Relaxed surfaces of CuAl3Te5 (P1)

Miller indices refer to the conventional cell with roughly a = 7.3 Å, b = 7.4 Å, c = 6.0 Å, alpha = 113.9°, beta = 114.3°, gamma = 79.7°. A slab's termination, or an adsorbate's site, needn't be the most stable one. Unless it was free, the lattice is the bulk crystal's, which may come from another functional.

A (001) slab (9 Al, 3 Cu and 15 Te atoms), relaxed in r2SCAN with the first 9 atoms held:
27
Lattice="7.3247 0 0 1.308 7.268 0 0 0 28.5417" pbc="T T F"
Te 6.037 2.881 12.214
Al 3.575 1.905 12.631
Te 4.936 6.637 13.184
Cu 2.481 5.888 13.438
Te 2.469 3.47 14.382
Al 7.325 2.672 14.534
Te 7.292 0.073 15.271
Al 6.054 6.499 15.535
Te 5.99 4.021 16.327
Te 1.251 4.804 6.98
Te 6.184 1.404 8.018
Al 6.427 3.969 8.01
Cu 3.971 0.72 8.947
Te 4.825 5.537 9.19
Al 2.33 4.764 9.328
Te 2.384 2.191 10.213
Al 7.193 1.234 10.47
Te 1.127 6.043 11.249
Te 3.584 0.832 17.28
Al 2.438 7.161 17.743
Te 2.338 4.616 18.216
Cu 7.15 3.871 18.68
Te 7.31 1.409 19.494
Al 4.844 0.526 19.629
Al 4.11 4.106 20.006
Te 6.244 5.358 20.604
Te 3.654 2.022 21.364

A (11-1) slab (9 Al, 3 Cu and 15 Te atoms), relaxed in r2SCAN with the first 11 atoms held:
27
Lattice="7.3171 0 0 1.306 7.2727 0 0 0 28.7235" pbc="T T F"
Cu 6.123 2.711 11.421
Te 6.193 5.218 12.216
Al 1.384 6.15 12.602
Te 7.442 1.395 13.228
Te 2.508 4.501 14.262
Al 4.921 5.433 14.582
Te 3.609 0.746 15.237
Al 6.133 1.558 15.466
Te 6.118 3.998 16.394
Cu 1.265 4.755 16.507
Te 1.335 7.263 17.303
Te 3.668 3.197 7.166
Al 5.784 4.091 8.234
Te 6.239 6.583 8.174
Te 7.414 2.358 9.191
Al 2.522 3.357 9.458
Te 2.468 5.955 10.199
Al 4.981 6.852 10.374
Te 3.64 1.971 11.405
Al 2.522 0.927 17.62
Te 2.635 3.444 18.355
Te 5.104 6.526 19.168
Al 6.139 0.347 19.69
Al 0.776 3.791 20.049
Cu 3.245 6.453 20.7
Te 6.037 2.627 20.87
Te 8.353 5.928 21.54

A (12-1) slab (9 Al, 3 Cu and 15 Te atoms), relaxed in r2SCAN with the first 9 atoms held:
27
Lattice="7.3171 0 0 -3.552 10.6152 0 0 0 24.1343" pbc="T T F"
Te -1.028 5.713 10.615
Al 6.242 3.202 11.272
Te 3.733 2.2 11.38
Cu 0.112 10.233 11.883
Te -2.352 9.515 12.147
Al 4.979 6.928 12.502
Te 2.456 6.105 12.689
Al 2.462 3.522 13.354
Te 0.049 2.551 13.52
Te 3.719 1.41 7.166
Te -2.434 8.576 7.884
Te 2.262 5.281 8.388
Al -0.259 9.886 8.403
Al 2.521 2.858 8.943
Cu 4.413 6.304 9.036
Te -0.004 1.887 9.237
Al 3.734 9.906 9.809
Te 1.351 8.834 10.102
Te 1.552 9.937 14.065
Cu 5.747 3.925 14.826
Al 1.442 7.412 14.766
Te -1.108 6.453 14.917
Al 3.37 0.516 15.467
Te 3.546 3.106 15.727
Al -2.685 8.079 16.253
Te 2.502 7.012 17.099
Te -2.025 10.373 17.056

A (010) slab (6 Al, 2 Cu and 10 Te atoms), relaxed in r2SCAN with the first 7 atoms held:
18
Lattice="6.0082 0 0 2.9948 6.6762 0 0 0 27.1552" pbc="T T F"
Te 4.65 4.807 11.382
Te 1.666 1.999 12.617
Cu 3.027 4.089 13.277
Te 7.557 6.114 13.878
Al 6.138 1.376 14.623
Te 4.583 3.468 15.307
Al 6.253 5.467 16.027
Te 4.603 5.922 7.124
Te 1.524 3.319 8.478
Al 2.678 0.985 8.61
Al 3.261 5.239 9.246
Te 4.685 0.565 10.146
Al 6.103 2.776 10.732
Te 1.564 0.738 16.74
Al 3.143 2.772 17.573
Te 7.694 4.912 18.122
Cu 5.918 3.386 18.832
Te 4.212 1.914 19.669
